Relaxed surfaces of BiI (C2/m)

Miller indices refer to the conventional cell with roughly a = 14.4 Å, b = 4.4 Å, c = 10.5 Å, beta = 107.9°. A slab's termination, or an adsorbate's site, needn't be the most stable one. Unless it was free, the lattice is the bulk crystal's, which may come from another functional.

A (20-1) slab (8 Bi and 8 I atoms), relaxed in r2SCAN+rVV10:
16
Lattice="4.3701 0 0 2.1851 10.486 0 0 0 27.3646" pbc="T T F"
I 4.37 1.984 7.156
I 4.37 5.954 8.733
Bi 4.37 9.701 9.149
Bi 2.185 2.257 9.351
Bi 2.185 6.269 10.949
Bi 2.185 9.317 11.204
I 4.37 2.603 11.569
I 4.37 6.473 13.15
I 2.185 0.198 14.214
I 2.185 4.068 15.796
Bi 2.185 7.84 16.161
Bi 4.37 0.403 16.416
Bi 4.371 4.414 18.013
Bi 4.37 7.456 18.216
I 2.185 0.717 18.631
I 2.185 4.687 20.208

A (40-1) slab (12 Bi and 12 I atoms), relaxed in r2SCAN+rVV10:
24
Lattice="4.3701 0 0 2.1851 20.3107 0 0 0 29.33" pbc="T T F"
I 4.37 2.392 7.275
Bi 2.185 3.221 9.332
Bi 2.185 0.252 10.019
I 4.37 12.528 10.814
I 4.37 16.838 10.841
I 4.37 4.259 11.305
Bi 4.37 0.522 12.089
Bi 2.185 13.531 12.783
Bi 2.185 17.864 12.826
Bi 2.185 10.599 13.636
I 2.185 2.765 14.504
I 2.185 6.944 14.577
I 4.37 14.616 14.753
I 4.37 18.796 14.826
Bi 4.37 10.961 15.694
Bi 4.37 3.697 16.504
Bi 4.37 8.03 16.547
Bi 4.37 0.729 17.241
I 2.185 17.302 18.025
I 2.185 4.723 18.489
I 2.185 9.033 18.516
Bi 2.185 0.998 19.311
Bi 4.37 18.34 19.998
I 2.185 19.169 22.054

A (20-3) slab (12 Bi and 12 I atoms), relaxed in r2SCAN+rVV10:
24
Lattice="4.3701 0 0 2.1851 20.0186 0 0 0 28.8728" pbc="T T F"
I 4.37 2.928 7.192
Bi 2.185 1.625 8.992
Bi 4.37 5.295 10.134
I 4.37 0.128 10.637
I 2.185 8.689 10.662
I 4.37 16.566 10.902
Bi 2.185 3.582 11.337
Bi 4.37 7.325 12.407
Bi 2.185 15.282 12.708
Bi 4.37 18.971 13.835
I 2.185 5.986 14.203
I 4.37 13.795 14.362
I 4.37 2.413 14.511
I 2.185 10.223 14.669
Bi 2.185 17.256 15.037
Bi 2.185 0.926 16.165
Bi 4.37 8.884 16.466
Bi 2.185 12.627 17.536
I 2.185 19.661 17.971
I 2.185 7.52 18.211
I 4.37 16.08 18.236
Bi 4.37 10.913 18.739
Bi 2.185 14.584 19.88
I 4.37 13.28 21.681
